Relaxed surfaces of KCa3CeV3O13 (P-1)

Miller indices refer to the conventional cell with roughly a = 9.8 Å, b = 7.2 Å, c = 9.8 Å, alpha = 89.2°, beta = 120.4°, gamma = 92.0°. A slab's termination, or an adsorbate's site, needn't be the most stable one. Unless it was free, the lattice is the bulk crystal's, which may come from another functional.

A (010) slab with H added as an adsorbate (12 Ca, 4 Ce, 1 H, 4 K, 52 O and 12 V atoms, net moment 1 μB), relaxed in r2SCAN+U with the first 25 atoms held:
85
Lattice="9.6323 0 0 -4.8155 8.4646 0 0 0 29.8358" pbc="T T F"
K 0.064 5.655 6.457
O 0.661 2.971 7.023
O 1.986 7.607 7.011
O -2.622 6.536 7.052
O 0.211 0.037 8.244
O 6.129 1.576 8.212
O 3.052 2.26 8.321
V 1.638 3.298 8.344
O 5.266 4.647 8.256
V -2.845 5.398 8.308
V 1.223 8.35 8.3
Ce 2.186 0.027 8.421
Ca -1.117 2.033 8.384
Ca 3.675 6.492 8.403
O -1.477 4.389 8.487
O 1.841 5.002 8.534
O -0.384 7.687 8.549
O 0.698 2.737 9.643
O -2.836 6.508 9.629
O 2.227 7.868 9.623
Ca 4.848 2.881 9.784
Ca -0.009 5.622 10.1
O 7.637 1.975 10.547
O 2.477 0.645 10.628
O 4.143 5.877 10.563
O 5.157 0.923 11.512
O 3.042 3.473 11.488
O 6.208 4.112 11.568
O -0.571 4.017 11.741
V 3.157 5.17 11.744
O 1.683 6.046 11.684
V 3.635 0.173 11.803
V 7.605 3.16 11.783
O -1.122 6.964 11.754
Ca 1.088 2.119 11.889
Ca -3.669 6.483 11.906
Ce 2.631 8.447 11.861
O 9.422 0.04 12.02
O 7.532 2.143 13.173
O 3.953 5.58 13.199
O 2.918 0.696 13.277
K 4.751 2.851 13.592
K 0.041 5.648 13.723
O 1.894 7.818 14.097
O 0.86 2.859 14.165
O -2.768 6.369 14.186
Ce 2.174 0.043 15.444
Ca 8.454 1.99 15.418
Ca 3.691 6.416 15.402
O -4.636 8.459 15.4
O 5.887 1.538 15.628
V 1.639 3.316 15.605
O 5.345 4.501 15.621
V -2.82 5.334 15.557
V 1.159 8.329 15.56
O 3.099 2.422 15.74
O -1.427 4.363 15.713
O 1.757 5.022 15.802
O -0.347 7.536 15.867
O 2.313 7.867 16.739
O 0.614 2.721 16.819
O -2.783 6.482 16.831
Ca 4.809 2.937 17.243
Ca -0.037 5.522 17.357
O 7.624 2.041 17.746
O 4.005 5.772 17.699
O 2.537 0.571 17.86
Ce 7.487 0.007 18.949
O 5.098 0.913 18.858
O 2.911 3.498 18.852
O 6.208 4.131 18.905
Ca 5.816 6.484 18.905
Ca 1.04 2.053 18.958
V 3.057 5.213 19
O 1.61 6.193 19.013
O 9.498 0.037 19.147
V 3.567 0.241 19.14
V 7.597 3.137 19.07
O -0.533 3.945 19.129
O -1.303 6.843 19.285
H -0.711 6.391 19.902
O 7.409 2.018 20.34
O 4.02 5.609 20.32
O 2.865 0.973 20.441
K 4.732 2.976 20.916

A (010) slab with H added as an adsorbate (12 Ca, 4 Ce, 1 H, 4 K, 52 O and 12 V atoms, net moment 0.6 μB), relaxed in r2SCAN+U with the first 25 atoms held:
85
Lattice="9.6323 0 0 -4.8155 8.4646 0 0 0 29.8358" pbc="T T F"
K 0.064 5.655 6.457
O 0.661 2.971 7.023
O 1.986 7.607 7.011
O -2.622 6.536 7.052
O 0.211 0.037 8.244
O 6.129 1.576 8.212
O 3.052 2.26 8.321
V 1.638 3.298 8.344
O 5.266 4.647 8.256
V -2.845 5.398 8.308
V 1.223 8.35 8.3
Ce 2.186 0.027 8.421
Ca -1.117 2.033 8.384
Ca 3.675 6.492 8.403
O -1.477 4.389 8.487
O 1.841 5.002 8.534
O -0.384 7.687 8.549
O 0.698 2.737 9.643
O -2.836 6.508 9.629
O 2.227 7.868 9.623
Ca 4.848 2.881 9.784
Ca -0.009 5.622 10.1
O 7.637 1.975 10.547
O 2.477 0.645 10.628
O 4.143 5.877 10.563
O 5.153 0.91 11.544
O 3.044 3.474 11.478
O 6.207 4.116 11.555
O -0.573 4.025 11.727
V 3.155 5.17 11.745
O 1.68 6.048 11.685
V 3.618 0.167 11.818
V 7.606 3.168 11.773
O -1.142 6.958 11.768
Ca 1.094 2.129 11.893
Ca -3.673 6.477 11.926
Ce 2.621 8.45 11.857
O 9.405 0.038 12.02
O 7.534 2.152 13.162
O 3.949 5.566 13.205
O 2.865 0.688 13.272
K 4.782 2.884 13.586
K 0.012 5.628 13.752
O 0.841 2.939 14.125
O 1.924 7.787 14.068
O -2.805 6.333 14.222
Ca -1.154 2.027 15.381
Ca 3.678 6.385 15.444
O -4.673 8.446 15.405
Ce 2.133 0.063 15.472
V 1.133 8.315 15.492
O 5.963 1.528 15.576
O 3.134 2.453 15.601
V 1.66 3.325 15.571
V -2.836 5.341 15.627
O 5.317 4.517 15.738
O -0.418 7.605 15.718
O -1.436 4.381 15.812
O 1.752 5.016 15.887
O 0.7 2.568 16.743
O 2.156 7.749 16.741
O -2.791 6.542 16.848
Ca 4.814 2.76 17.211
Ca -0.03 5.669 17.541
O 2.684 0.704 17.726
O 7.765 1.892 17.697
O 4.067 6.144 17.845
O 3.081 3.583 18.681
O 5.23 0.827 18.831
O 6.325 4.036 18.786
Ca 1.263 2.134 18.897
Ce 2.606 8.401 18.89
V 7.713 3.044 18.985
O -0.425 3.855 19.036
V 3.217 5.266 19.043
Ca -3.59 6.377 19.005
V 3.619 0.196 19.079
O 1.739 6.175 19.175
O -1.288 6.965 19.18
O 0.126 0.037 19.51
O 7.506 1.951 20.274
O 2.881 0.997 20.356
O 4.207 5.484 20.381
H 0.232 0.15 20.462
K 4.846 2.851 20.86

A (010) slab with H added as an adsorbate (12 Ca, 4 Ce, 1 H, 4 K, 52 O and 12 V atoms, net moment 1 μB), relaxed in r2SCAN+U with the first 25 atoms held:
85
Lattice="9.6323 0 0 -4.8155 8.4646 0 0 0 29.8358" pbc="T T F"
K 0.064 5.655 6.457
O 0.661 2.971 7.023
O 1.986 7.607 7.011
O -2.622 6.536 7.052
O 0.211 0.037 8.244
O 6.129 1.576 8.212
O 3.052 2.26 8.321
V 1.638 3.298 8.344
O 5.266 4.647 8.256
V -2.845 5.398 8.308
V 1.223 8.35 8.3
Ce 2.186 0.027 8.421
Ca -1.117 2.033 8.384
Ca 3.675 6.492 8.403
O -1.477 4.389 8.487
O 1.841 5.002 8.534
O -0.384 7.687 8.549
O 0.698 2.737 9.643
O -2.836 6.508 9.629
O 2.227 7.868 9.623
Ca 4.848 2.881 9.784
Ca -0.009 5.622 10.1
O 7.637 1.975 10.547
O 2.477 0.645 10.628
O 4.143 5.877 10.563
O 5.152 0.915 11.54
O 3.043 3.47 11.475
O 6.207 4.112 11.565
O -0.572 4.018 11.734
V 3.155 5.165 11.741
O 1.68 6.041 11.684
V 3.623 0.172 11.817
V 7.605 3.161 11.778
O -1.136 6.961 11.769
Ca 1.091 2.122 11.889
Ca -3.67 6.485 11.909
Ce 2.634 8.445 11.86
O 9.424 0.042 12.023
O 7.538 2.141 13.166
O 3.94 5.559 13.207
O 2.888 0.701 13.279
K 4.764 2.865 13.591
K 0.029 5.63 13.727
O 1.955 7.763 14.117
O 0.87 2.9 14.157
O -2.831 6.352 14.199
Ca 8.481 2.01 15.377
Ca 3.658 6.39 15.412
O -4.689 8.426 15.415
Ce 2.127 0.078 15.467
V 1.161 8.303 15.533
O 5.956 1.517 15.575
V 1.655 3.319 15.614
V -2.851 5.34 15.58
O 3.145 2.479 15.682
O -1.45 4.373 15.722
O 5.305 4.52 15.722
O -0.385 7.573 15.746
O 1.709 5.021 15.906
O 0.681 2.564 16.775
O -2.743 6.498 16.841
O 2.196 7.778 16.797
Ca 4.897 2.775 17.233
Ca -0.191 5.704 17.345
O 7.653 2.074 17.7
O 2.65 0.648 17.755
O 3.988 5.962 17.849
O 3.081 3.499 18.797
Ce 7.532 0.092 18.921
O 5.222 0.897 18.868
Ca 1.154 1.994 18.935
O 6.309 4.192 18.864
V 7.695 3.197 19.013
O -0.415 3.969 19.029
Ca -3.646 6.561 18.963
V 3.634 0.201 19.09
V 3.192 5.166 19.084
O 9.548 0.05 19.168
O 1.585 6.134 19.211
O -1.228 6.96 19.194
H 0.885 5.855 19.818
O 7.522 2.088 20.295
O 2.86 0.944 20.376
O 4.121 5.448 20.424
K 4.858 2.806 20.896

A (010) slab with H added as an adsorbate (12 Ca, 4 Ce, 1 H, 4 K, 52 O and 12 V atoms, net moment 1 μB), relaxed in r2SCAN+U with the first 25 atoms held:
85
Lattice="9.6323 0 0 -4.8155 8.4646 0 0 0 29.8358" pbc="T T F"
K 0.064 5.655 6.457
O 0.661 2.971 7.023
O 1.986 7.607 7.011
O -2.622 6.536 7.052
O 0.211 0.037 8.244
O 6.129 1.576 8.212
O 3.052 2.26 8.321
V 1.638 3.298 8.344
O 5.266 4.647 8.256
V -2.845 5.398 8.308
V 1.223 8.35 8.3
Ce 2.186 0.027 8.421
Ca -1.117 2.033 8.384
Ca 3.675 6.492 8.403
O -1.477 4.389 8.487
O 1.841 5.002 8.534
O -0.384 7.687 8.549
O 0.698 2.737 9.643
O -2.836 6.508 9.629
O 2.227 7.868 9.623
Ca 4.848 2.881 9.784
Ca -0.009 5.622 10.1
O 7.637 1.975 10.547
O 2.477 0.645 10.628
O 4.143 5.877 10.563
O 5.155 0.922 11.528
O 3.042 3.471 11.477
O 6.207 4.113 11.565
O -0.571 4.018 11.739
V 3.154 5.166 11.74
O 1.68 6.04 11.68
V 3.629 0.175 11.811
V 7.605 3.162 11.779
O -1.125 6.966 11.765
Ca 1.091 2.123 11.897
Ca -3.668 6.485 11.904
Ce 2.632 8.446 11.858
O 9.423 0.041 12.02
O 7.537 2.144 13.169
O 3.943 5.566 13.203
O 2.898 0.709 13.275
K 4.743 2.863 13.588
K 0.043 5.631 13.741
O 1.911 7.762 14.093
O 0.873 2.904 14.18
O -2.783 6.359 14.173
Ca 8.462 2.017 15.392
Ca 3.675 6.397 15.392
O -4.687 8.44 15.39
Ce 2.127 0.074 15.453
V 1.151 8.306 15.527
O 5.933 1.519 15.568
V 1.639 3.324 15.646
O 5.344 4.505 15.649
V -2.819 5.342 15.552
O 3.12 2.461 15.732
O -1.42 4.388 15.742
O -0.38 7.574 15.803
O 1.735 5.022 15.924
O 0.634 2.605 16.807
O -2.779 6.508 16.808
O 2.245 7.802 16.756
Ca 4.893 2.841 17.209
Ca -0.123 5.674 17.478
O 7.548 2.106 17.715
O 2.48 0.605 17.788
O 4.069 5.82 17.784
O 5.111 0.944 18.803
O 2.945 3.541 18.825
Ce 7.399 0.097 18.898
O 6.222 4.216 18.933
Ca -3.637 6.611 18.901
Ca 1.042 1.992 18.973
V 3.142 5.205 19.02
V 3.543 0.22 19.078
V 7.6 3.202 19.054
O -0.503 3.933 19.067
O 1.743 6.135 19.125
O -1.277 6.988 19.189
O 4.597 8.462 19.229
O 7.414 2.069 20.318
O 2.793 0.965 20.385
O 4.187 5.515 20.538
K 4.797 2.754 20.902
H 3.817 6.154 21.156

A (010) slab with H added as an adsorbate (12 Ca, 4 Ce, 1 H, 4 K, 52 O and 12 V atoms, net moment 0.4 μB), relaxed in r2SCAN+U with the first 25 atoms held:
85
Lattice="9.6323 0 0 -4.8155 8.4646 0 0 0 29.8358" pbc="T T F"
K 0.064 5.655 6.457
O 0.661 2.971 7.023
O 1.986 7.607 7.011
O -2.622 6.536 7.052
O 0.211 0.037 8.244
O 6.129 1.576 8.212
O 3.052 2.26 8.321
V 1.638 3.298 8.344
O 5.266 4.647 8.256
V -2.845 5.398 8.308
V 1.223 8.35 8.3
Ce 2.186 0.027 8.421
Ca -1.117 2.033 8.384
Ca 3.675 6.492 8.403
O -1.477 4.389 8.487
O 1.841 5.002 8.534
O -0.384 7.687 8.549
O 0.698 2.737 9.643
O -2.836 6.508 9.629
O 2.227 7.868 9.623
Ca 4.848 2.881 9.784
Ca -0.009 5.622 10.1
O 7.637 1.975 10.547
O 2.477 0.645 10.628
O 4.143 5.877 10.563
O 3.049 3.474 11.473
O 6.21 4.118 11.548
O 5.153 0.901 11.566
O -0.57 4.027 11.723
V 3.157 5.169 11.746
O 1.682 6.05 11.689
V 3.61 0.164 11.826
V 7.609 3.17 11.768
O -1.15 6.956 11.772
Ca 1.098 2.128 11.886
Ca -3.674 6.476 11.934
Ce 2.619 8.45 11.862
O 9.4 0.038 12.015
O 7.534 2.156 13.158
O 3.951 5.558 13.208
O 2.84 0.685 13.268
K 4.809 2.891 13.582
K 0.01 5.625 13.752
O 0.851 2.952 14.104
O 1.967 7.779 14.095
O -2.808 6.329 14.231
Ca -1.143 2.035 15.356
O -4.702 8.425 15.396
Ce 2.108 0.086 15.482
Ca 3.674 6.379 15.456
V 1.127 8.31 15.492
O 5.993 1.522 15.592
O 3.171 2.48 15.556
V 1.681 3.311 15.55
V -2.82 5.357 15.646
O -0.438 7.632 15.637
O -1.424 4.389 15.818
O 5.33 4.535 15.767
O 1.749 4.993 15.914
O 0.768 2.452 16.693
O -2.772 6.583 16.85
O 2.039 7.669 16.796
Ca 4.825 2.753 17.208
Ca 0.068 5.756 17.544
O 2.816 0.766 17.711
O 7.822 1.875 17.664
O 4.086 6.205 17.879
O 3.126 3.621 18.678
O 6.388 4.039 18.747
O 5.306 0.849 18.9
Ca 1.327 2.157 18.875
V 7.788 3.063 18.924
O -0.352 3.884 18.943
Ce 2.681 8.414 18.886
Ca -3.528 6.382 19.008
V 3.686 0.23 19.095
V 3.277 5.293 19.083
O -1.236 6.997 19.172
O 1.811 6.202 19.272
O 0.208 0.048 19.495
O 7.619 1.992 20.236
H 0.337 0.175 20.442
O 2.921 1.03 20.356
O 4.308 5.474 20.396
K 4.948 2.861 20.862

A (010) slab (12 Ca, 4 Ce, 4 K, 52 O and 12 V atoms), relaxed in r2SCAN+U with the first 25 atoms held:
84
Lattice="9.6323 0 0 -4.8155 8.4646 0 0 0 29.8358" pbc="T T F"
K 0.064 5.655 6.457
O 0.661 2.971 7.023
O 1.986 7.607 7.011
O -2.622 6.536 7.052
O 0.211 0.037 8.244
O 6.129 1.576 8.212
O 3.052 2.26 8.321
V 1.638 3.298 8.344
O 5.266 4.647 8.256
V -2.845 5.398 8.308
V 1.223 8.35 8.3
Ce 2.186 0.027 8.421
Ca -1.117 2.033 8.384
Ca 3.675 6.492 8.403
O -1.477 4.389 8.487
O 1.841 5.002 8.534
O -0.384 7.687 8.549
O 0.698 2.737 9.643
O -2.836 6.508 9.629
O 2.227 7.868 9.623
Ca 4.848 2.881 9.784
Ca -0.009 5.622 10.1
O 7.637 1.975 10.547
O 2.477 0.645 10.628
O 4.143 5.877 10.563
O 5.161 0.911 11.524
O 3.042 3.475 11.476
O 6.207 4.113 11.555
O -0.572 4.025 11.731
V 3.157 5.172 11.743
O 1.684 6.055 11.681
V 3.628 0.166 11.809
V 7.607 3.167 11.776
O -1.127 6.96 11.753
Ca 1.094 2.133 11.899
Ca -3.668 6.473 11.923
Ce 2.613 8.455 11.858
O 9.39 0.035 12.002
O 7.537 2.146 13.16
O 3.955 5.572 13.197
O 2.895 0.682 13.274
K 4.762 2.857 13.578
K 0.045 5.641 13.753
O 0.851 2.928 14.13
O 1.908 7.81 14.057
O -2.732 6.352 14.174
O -4.593 8.456 15.319
Ca 8.472 2.026 15.405
Ca 3.707 6.363 15.431
Ce 2.183 0.047 15.477
V 1.172 8.331 15.52
O 5.932 1.537 15.574
O 3.126 2.444 15.64
V 1.65 3.32 15.586
O 5.378 4.476 15.607
V -2.801 5.335 15.561
O -1.4 4.389 15.781
O -0.361 7.589 15.802
O 1.759 5.015 15.866
O 2.315 7.847 16.706
O 0.672 2.586 16.756
O -2.832 6.532 16.787
Ca 4.817 2.869 17.229
Ca -0.034 5.638 17.547
O 2.598 0.638 17.709
O 7.643 1.988 17.691
O 4.108 5.78 17.693
O 5.201 0.811 18.793
O 2.973 3.502 18.789
O 6.29 4.111 18.833
Ce 7.447 0.009 18.909
Ca 1.142 2.012 18.927
V 3.592 0.153 19.037
V 7.661 3.104 19.007
V 3.174 5.207 18.989
O 1.76 6.243 19.023
Ca 5.929 6.467 18.951
O 9.423 0.003 19.084
O -0.45 3.856 19.051
O -1.32 6.928 19.124
O 2.827 0.899 20.323
O 7.446 1.973 20.269
O 4.155 5.528 20.309
K 4.759 2.849 20.871
